Relaxed structures: amorphous Ta36Sr35Hf29 oxide

A learned potential made each cell by melting and quenching, and DFT then relaxed it at 0 K.

A cell of the glass, with its volume free (Hf10O62Sr12Ta12), relaxed in r2SCAN+rVV10:
96
Lattice="11.0798 0 0 0 11.0798 0 0 0 11.0798" pbc="T T T"
Sr 2.641 8.75 0.04
O 5.157 10.113 0.003
O 9.588 5.123 0.186
O 1.263 2.093 0.332
O 7.695 7.307 0.292
O 10.121 0.314 0.851
O 2.841 4.916 0.886
O 0.586 7.576 0.944
Sr 9.567 9.074 0.973
Ta 5.726 2.978 1.111
O 6.636 0.966 1.154
O 4.253 1.617 1.263
O 7.519 3.397 1.253
O 6.393 9.03 1.765
Sr 8.195 5.556 2.134
O 3.312 10.059 2.095
Hf 5.013 10.927 2.14
Sr 8.889 1.77 2.309
Sr 2.383 2.44 2.528
O 10.763 5.441 2.572
Ta 0.616 7.171 2.739
O 5.129 3.748 2.819
O 11.071 8.94 3.109
O 8.597 8.001 3.154
O 2.375 7.302 3.251
O 10.994 2.399 3.559
Ta 6.803 8.484 3.579
O 4.207 1.257 3.868
O 7.116 1.621 3.862
O 1.802 4.398 3.925
O 5.958 6.909 3.891
O 8.974 4.063 3.957
Ta 11.059 4.239 4.046
O 5.899 10.22 3.965
Sr 2.335 9.552 4.199
O 9.219 10.877 4.227
Sr 3.777 5.723 4.392
Hf 5.629 2.719 4.49
O 10.789 6.984 4.735
O 1.827 1.16 4.797
Hf 9.78 8.857 4.815
Hf 10.87 0.895 5.129
Hf 7.417 0.187 5.265
O 7.619 9.083 5.323
O 0.243 10.026 5.446
O 6.705 4.17 5.461
O 4.007 3.317 5.644
Ta 3.474 1.212 5.786
O 9.03 1.918 5.784
Ta 8.542 4.001 5.848
O 10.694 4.4 5.931
O 5.583 1.042 5.98
O 3.217 10.527 6.291
O 8.636 5.824 6.356
O 4.221 7.408 6.383
Hf 10.635 6.425 6.789
O 2.523 5.162 6.913
O 9.674 8.325 6.938
O 0.073 1.116 7.032
Sr 6.396 6.341 7.088
O 1.271 7.508 7.111
Sr 5.186 9.632 7.244
O 8.084 10.954 7.229
O 3.042 1.999 7.545
Ta 3.7 3.878 7.625
O 8.386 3.344 7.724
O 5.594 3.595 7.823
Ta 2.99 7.064 7.83
Sr 1.086 9.931 7.759
Hf 9.371 1.488 7.928
O 4.432 5.73 8.47
Hf 8.717 9.364 8.529
O 10.46 5.695 8.609
O 3.286 8.752 8.606
O 6.777 8.322 8.845
O 5.437 0.216 8.851
O 10.019 10.838 9.04
O 7.395 5.432 9.132
Hf 6.944 3.518 9.21
O 10.559 2.324 9.425
O 7.926 1.621 9.53
O 3.131 3.785 9.506
O 2.359 6.477 9.714
O 9.709 8.181 9.735
Hf 9.011 6.276 9.895
Sr 3.365 1.311 9.978
O 1.495 10.765 10.067
Ta 6.558 0.47 10.275
O 5.637 2.292 10.291
Sr 0.668 4.408 10.398
O 7.735 9.994 10.407
Ta 0.104 0.895 10.537
Ta 3.819 5.45 10.532
Ta 6.277 8.424 10.809
O 4.782 7.247 10.921
O 5.512 4.551 11.037

A cell of the glass, with its volume free (Hf10O62Sr12Ta12), relaxed in r2SCAN+rVV10:
96
Lattice="11.4995 0 0 0 11.4995 0 0 0 11.4995" pbc="T T T"
O 10.209 7.427 0.078
O 1.94 10.022 0.346
Sr 7.786 10.993 0.383
Hf 10.52 1.33 0.772
O 10.425 10.821 0.815
O 2.551 2.541 0.944
Ta 8.45 6.983 0.954
O 11.11 3.351 1.112
Ta 5.813 4.04 1.057
Hf 4.279 0.776 1.183
O 4.756 5.553 1.205
O 8.159 8.784 1.334
Hf 0.125 6.321 1.425
O 3.755 8.339 1.362
O 7.623 4.15 1.512
O 9.74 5.602 1.677
O 1.049 8.052 1.698
O 5.726 11.057 1.664
O 5.267 2.376 1.832
O 9.019 1.791 2.157
Ta 1.317 3.147 2.16
O 1.5 5.064 2.259
O 0.373 1.319 2.432
Hf 2.358 9.527 2.421
O 2.883 11.476 2.42
Hf 9.368 3.724 2.472
O 7.454 6.721 2.717
Sr 5.931 8.848 2.795
Sr 10.253 9.294 2.807
Sr 3.563 5.917 3.432
O 11.096 6.879 3.481
O 5.678 4.429 3.613
O 0.846 10.314 3.589
O 2.205 2.504 3.746
O 11.113 3.829 3.715
Ta 1.449 0.637 3.896
Sr 6.697 2.165 3.935
O 3.381 8.793 3.961
O 8.317 4.191 4.17
Ta 6.992 5.644 4.179
O 8.296 9.614 4.15
Ta 0.022 5.44 4.665
O 5.391 6.757 4.748
O 3.193 0.188 4.926
O 1.772 5.32 5.096
O 5.732 9.445 5.225
O 7.239 0.45 5.473
O 0.525 0.935 5.45
Hf 3.699 9.691 5.701
Ta 7.496 10.186 5.693
O 7.588 6.392 5.872
O 5.251 2.451 6.043
O 10.629 5.119 6.244
Ta 3.888 1.283 6.347
O 1.877 9.56 6.459
Hf 5.831 7.364 6.639
Sr 0.396 2.972 6.796
O 8.972 10.127 6.979
O 4.016 8.286 7.135
Sr 11.299 10.744 7.079
O 4.485 11.239 7.176
O 6.818 9.002 7.435
O 2.78 2.166 7.502
Sr 8.735 5.381 7.762
O 11.412 8.268 7.861
O 10.277 1.437 7.963
O 5.861 5.973 8.002
O 1.892 6.477 8.146
Hf 1.983 8.528 8.18
Sr 5.344 3.651 8.349
O 7.844 3.139 8.386
O 7.671 0.078 8.844
O 8.777 7.67 8.806
Ta 8.201 9.553 8.766
Ta 8.741 1.621 8.942
O 0.801 3.638 9.038
O 1.478 10.5 8.968
O 10.915 5.877 9.339
Sr 4.828 10.307 9.374
Ta 1.565 5.245 9.487
Ta 10.594 7.675 9.464
O 3.297 4.578 9.649
O 9.969 9.856 9.673
O 3.46 8.283 9.789
Sr 2.354 1.986 9.97
O 0.767 8.401 10.218
O 6.958 9.461 10.15
Sr 5.132 6.373 10.304
O 5.81 3.837 10.747
Hf 0.345 10.484 10.672
O 4.265 0.658 10.751
O 0.403 0.955 10.836
O 9.088 1.593 10.797
O 7.359 6.464 11.143
O 1.483 6.119 11.29
Hf 2.401 8.045 11.436

A cell of the glass, with its volume free (Hf10O62Sr12Ta12), relaxed in r2SCAN+rVV10:
96
Lattice="11.2213 0 0 0 11.2213 0 0 0 11.2213" pbc="T T T"
O 1.522 9.017 0.422
Ta 9.109 6.959 0.542
O 4.474 2.824 0.56
O 10.049 5.324 0.585
O 1.339 6.173 0.673
Sr 9.585 10.245 0.871
Ta 6.807 1.74 1.114
O 6.765 10.766 1.095
Sr 5.864 6.039 1.204
O 6.933 3.6 1.273
Sr 2.095 0.037 1.598
O 8.592 1.426 1.582
Ta 1.316 7.75 1.745
O 10.561 7.822 1.785
O 7.916 7.401 1.949
O 3.296 7.4 2.017
O 11.026 0.502 2.273
O 5.423 1.444 2.532
O 2.336 2.465 2.478
Ta 4.043 3.001 2.478
O 4.075 4.84 2.714
Sr 6.522 9.232 3.043
O 1.552 9.452 3.082
Ta 9.62 1.105 3.248
O 8.626 10.589 3.444
O 9.905 2.973 3.606
O 1.29 6.946 3.715
Hf 3.472 6.523 3.876
Sr 9.557 6.909 3.88
O 5.416 7.103 3.937
O 7.577 2.076 4.302
Sr 0.932 3.851 4.301
O 4.39 2.624 4.426
O 7.569 5.461 4.547
Ta 5.848 1.407 4.636
O 5.479 10.798 4.678
Ta 1.301 8.721 4.785
O 10.649 8.743 4.828
Hf 8.556 3.83 4.921
O 3.267 8.245 5.025
O 10.108 0.61 5.073
O 10.151 4.998 5.223
O 7.838 8.322 5.164
O 2.658 5.324 5.349
O 1.39 1.889 5.501
Hf 9.122 9.971 5.46
Hf 6.485 6.829 5.595
O 1.698 10.172 6.002
O 5.213 5.214 6.199
O 7.701 11.026 6.354
Hf 0.361 0.572 6.478
O 5.702 1.479 6.512
O 5.396 8.604 6.613
Sr 3.36 2.361 6.735
O 1.513 7.642 6.708
Hf 5.854 10.528 6.839
O 8.56 3.804 6.931
Hf 3.319 8.754 7.033
O 0.6 4.515 7.12
O 10.276 10.177 7.113
Ta 10.018 5.109 7.287
Hf 2.142 5.762 7.284
O 9.675 6.914 7.284
O 3.952 10.756 7.575
O 6.786 6.424 7.701
O 10.434 1.777 7.826
O 3.835 6.954 7.985
O 3.423 4.33 8.12
Ta 5.262 5.361 8.066
O 1.502 0.899 8.176
Sr 7.998 1.378 8.159
Sr 0.015 8.448 8.577
O 6.634 10.444 8.739
O 5.88 3.744 8.838
O 2.391 9.352 8.867
Sr 7.644 8.101 8.973
O 3.824 1.739 9.192
O 10.07 4.996 9.174
O 1.286 6.25 9.172
Ta 2.851 11.212 9.294
Ta 11.159 1.404 9.564
O 9.76 0.334 10.045
Ta 3.969 3.518 10.029
O 4.595 5.38 10.255
Sr 8.316 3.964 10.446
Sr 3.266 7.522 10.442
O 1.398 0.459 10.542
O 6.785 1.476 10.497
O 10.856 2.957 10.511
O 2.192 3.776 10.459
Hf 0.494 4.949 10.502
O 9.51 8.323 10.503
Hf 5.852 10.42 10.608
O 7.69 6.237 10.722
O 5.72 8.504 10.691
O 3.92 10.816 10.859

A cell of the glass, with its volume free (Hf10O67Sr12Ta14), relaxed in r2SCAN+rVV10:
103
Lattice="11.5446 0 0 0 11.5446 0 0 0 11.5446" pbc="T T T"
Sr 3.778 11.404 0.298
Sr 2.248 8.09 0.377
Ta 8.554 10.701 0.468
O 7.251 0.493 0.626
O 2.644 4.707 0.835
O 3.16 2.137 0.91
Hf 0.099 11.177 0.929
O 10.549 7.443 1.216
O 4.416 9.187 1.18
O 9.25 2.402 1.327
Hf 1.34 2.915 1.325
O 5.734 2.577 1.365
O 7.364 9.421 1.453
O 6.346 7.192 1.754
Hf 8.517 7.67 1.77
O 1.264 9.892 1.819
O 9.853 10.53 1.773
O 0.669 1.168 2.049
Sr 9.957 4.623 2.013
Hf 7.521 1.966 2.071
O 0.783 4.52 2.479
Ta 4.282 2.339 2.595
O 4.569 4.673 2.569
O 2.45 7.104 2.583
Ta 2.61 5.217 2.67
Hf 5.556 8.856 2.746
O 4.26 0.483 2.805
O 8.279 6.069 2.802
O 7.436 3.789 3.018
Hf 6.277 5.605 3.114
O 2.656 3.129 3.301
Sr 0.077 7.882 3.493
O 9.231 8.463 3.501
Sr 2.116 10.941 3.855
O 7.563 1.412 3.995
O 5.249 7.188 4.002
O 4.133 9.411 4.144
O 6.898 9.696 4.19
O 5.229 2.511 4.329
O 10.733 5.615 4.255
O 2.918 5.74 4.663
Ta 3.376 7.658 4.845
Ta 7.088 3.133 4.925
O 6.18 4.835 5.03
O 1.795 8.596 4.984
Sr 5.547 0.119 5.099
Ta 8.33 8.936 5.112
O 8.225 6.953 5.46
O 9.546 10.291 5.589
O 0.398 0.178 5.747
O 3.128 0.833 5.692
Ta 9.743 5.794 5.736
Sr 3.528 3.621 5.77
O 8.712 4.075 5.77
O 10.676 7.641 6.092
O 9.508 1.589 6.562
O 6.832 2.415 6.649
O 3.987 7.627 6.631
Ta 1.745 0.9 6.929
Sr 6.32 6.471 6.885
O 7.329 8.963 6.85
Ta 10.25 11.525 6.901
O 1.713 2.699 7.305
O 10.594 5.48 7.416
O 5.645 0.043 7.541
O 4.503 5.021 7.523
O 1.595 6.354 7.514
Hf 8.533 3.004 7.745
Ta 11.508 7.383 7.808
Sr 4.232 9.566 8.103
O 0.817 9.029 8.205
O 9.023 10.848 8.187
O 2.602 11.341 8.234
O 0.122 0.195 8.27
O 7.752 4.786 8.339
Ta 3.306 6.123 8.387
O 9.817 8.013 8.701
Hf 8.104 9.103 8.697
O 10.133 2.858 8.921
Sr 0.548 4.205 8.992
O 7.182 7.313 9.142
Ta 6.354 0.503 9.153
O 7.748 1.819 9.271
O 4.067 7.459 9.446
Ta 1.26 10.528 9.526
O 2.769 4.884 9.618
O 6.546 10.206 9.734
O 0.123 6.687 9.782
O 4.952 1.182 10.084
Ta 7.693 5.561 10.103
O 2.842 9.767 10.189
O 8.864 9.328 10.716
Hf 9.743 2.386 10.832
O 6.05 5.381 10.829
Hf 10.42 7.859 10.775
O 0.117 9.487 10.842
O 1.273 0.306 10.913
Sr 4.413 3.607 10.909
O 8.704 4.164 10.933
O 9.899 0.356 11.136
Sr 5.786 8.013 11.071
O 8.587 6.83 11.318
O 11.526 3.142 11.387

A cell of the glass, with its volume free (Hf10O62Sr12Ta12), relaxed in r2SCAN+rVV10:
96
Lattice="11.1171 0 0 0 11.1171 0 0 0 11.1171" pbc="T T T"
O 4.76 7.051 0.022
Ta 8.385 1.4 0.179
O 3.599 2.862 0.318
Sr 2.369 9.043 0.259
O 1.434 6.469 0.426
O 8.146 10.622 0.379
Ta 1.823 1.661 0.505
Sr 6.05 9.38 0.554
O 9.034 3.307 0.674
Hf 8.41 5.323 0.73
O 6.362 4.691 0.774
O 0.057 8.817 0.842
O 7.41 7.163 0.995
O 0.058 1.306 1.072
Hf 4.986 1.59 1.27
O 3.526 5.264 1.438
Ta 10.999 6.972 1.368
O 1.278 3.63 1.628
Ta 5.253 6.001 1.555
O 10.262 5.181 1.86
Hf 10.481 3.059 2.144
O 2.934 1.148 2.171
O 8.777 1.362 2.192
O 5.667 11.108 2.348
O 3.172 8.81 2.422
Sr 10.02 10.298 2.451
O 5.635 7.546 2.61
O 6.138 2.383 2.764
O 9.603 7.645 2.767
O 7.89 5.459 2.859
Ta 7.678 7.711 2.938
O 7.641 9.578 2.889
O 1.009 6.953 3.139
O 0.56 1.893 3.517
O 5.13 5.007 3.493
O 1.066 10.155 3.473
Hf 7.269 0.691 3.565
Sr 2.643 4.535 3.557
Hf 6.832 4.025 3.745
Ta 1.97 8.455 3.766
Sr 5.125 9.34 4.003
Hf 2.134 0.689 4.1
O 9.852 3.435 4.158
O 9.293 0.338 4.532
O 7.202 7.498 4.748
Sr 9.58 5.984 4.876
O 3.284 7.618 4.874
O 3.276 2.241 5.021
O 7.39 2.323 4.975
O 3.195 10.315 5.048
Ta 10.42 1.69 5.05
O 6.59 10.819 5.145
O 7.254 4.824 5.521
O 9.509 8.617 5.673
O 0.909 0.948 5.795
O 1.211 8.767 5.773
Sr 5.167 6.092 5.908
O 2.679 4.91 6.033
Sr 5.687 1.313 6.577
Hf 8.194 3.386 6.638
O 4.931 8.647 6.603
Ta 3.11 8.97 6.553
Sr 7.313 9.09 6.708
O 9.864 2.254 6.765
Ta 3.116 3.037 6.754
O 0.15 6.588 6.932
Ta 10.793 8.506 6.917
O 4.765 3.767 7.079
O 9.24 5.007 7.311
O 1.49 3.468 7.654
Hf 1.66 5.524 7.742
O 2.731 7.365 7.737
O 2.709 10.248 7.845
O 7.119 2.647 7.974
O 3.566 1.563 8.063
O 10.874 9.969 8.055
O 5.78 6.424 8.317
Sr 0.434 1.298 8.429
O 9.36 7.767 8.36
O 5.69 10.852 8.36
Ta 9.64 5.933 8.896
Ta 4.048 11.017 9.135
Hf 4.263 7.105 9.184
O 0.28 5.356 9.295
O 3.111 5.349 9.367
Sr 5.865 3.97 9.45
O 4.101 9.086 9.647
O 9.471 1.107 9.837
O 8.207 5.095 9.798
Sr 9.717 9.548 10.102
O 1.334 2.917 10.28
O 2.037 0.225 10.406
O 4.579 0.179 10.957
O 9.78 6.716 10.954
O 6.588 1.943 11.057
Hf 2.213 4.583 11.097

A cell of the glass, with its volume free (Hf10O62Sr12Ta12), relaxed in r2SCAN+rVV10:
96
Lattice="11.2276 0 0 0 11.2276 0 0 0 11.2276" pbc="T T T"
Hf 7.643 4.407 0.171
Sr 5.61 9.045 0.309
Sr 2.114 6.216 0.461
O 0.759 10.526 0.454
Hf 9.912 10.351 0.583
Sr 4.081 3.232 0.759
O 1.531 3.599 0.937
O 5.824 1.33 0.956
O 10.115 8.411 0.998
O 8.519 2.806 1.214
O 8.98 5.883 1.227
Ta 7.613 1.179 1.301
Hf 2.518 10.166 1.533
Ta 0.745 2.072 1.568
O 2.335 1.097 1.79
O 6.248 7.22 1.82
O 6.497 4.343 1.904
O 3.067 8.233 1.909
O 3.893 5.331 2.007
O 8.262 10.501 1.959
O 10.337 0.649 2.064
O 4.477 10.267 2.079
O 0.762 6.122 2.451
Ta 5.558 5.787 2.684
Sr 10.071 7.313 3.117
O 7.526 1.267 3.236
O 0.268 2.944 3.162
Sr 4.984 0.887 3.51
Sr 8.925 3.641 3.534
Ta 3.949 8.902 3.633
O 2.401 10.126 3.587
Ta 9.134 11.222 3.642
Hf 1.241 4.804 3.741
O 10.196 9.71 4.121
O 2.834 3.528 4.212
O 4.878 7.059 4.208
O 6.726 5.234 4.325
O 5.238 9.928 4.523
O 9.824 1.45 4.602
O 10.886 4.821 4.929
O 8.456 7.825 5.044
O 2.158 5.947 5.202
O 5.342 2.604 5.311
O 3.049 8.418 5.293
O 8.081 10.809 5.321
Hf 6.787 6.907 5.475
O 2.777 1.283 5.697
O 8.041 2.923 5.67
Sr 0.464 2.255 5.798
Ta 3.535 2.98 5.879
Ta 3.631 6.748 6.089
Hf 9.444 9.303 6.104
Sr 1.781 10.254 6.138
Ta 6.563 3.934 6.236
O 4.603 4.957 6.298
Hf 8.795 1.212 6.548
O 5.389 7.584 6.731
O 10.342 11.075 6.708
O 7.328 5.629 6.843
Sr 5.839 10.024 6.882
O 2.02 3.797 6.973
O 11.02 8.27 6.955
Sr 0.449 5.776 7.068
O 9.934 2.517 7.653
O 2.798 7.078 7.722
O 8.237 9.111 7.689
O 3.685 9.735 7.747
O 3.981 2.552 7.843
O 6.46 3.348 7.908
O 7.571 0.634 7.967
O 1.032 1.708 8.56
O 1.348 10.097 8.633
Ta 2.497 3.168 8.855
Sr 5.468 5.614 8.95
Hf 11.116 8.673 8.92
O 0.615 4.221 9.185
Ta 3.092 8.714 9.177
Hf 7.957 10.322 9.285
Sr 5.655 1.598 9.392
Ta 10.598 2.865 9.387
O 6.044 10.328 9.501
O 10.068 7.063 9.635
O 1.441 7.833 9.843
O 10.114 10.171 9.764
O 3.267 4.516 9.869
Hf 1.544 0.308 10.004
O 4.358 7.645 9.991
O 9.165 3.751 10.109
O 3.009 1.733 10.163
O 7.421 6.209 10.374
O 6.048 3.735 10.542
O 3.097 10.116 10.647
O 8.396 0.441 10.898
O 11.225 1.691 10.893
O 8.011 8.914 10.861
Ta 8.892 7.218 11.073
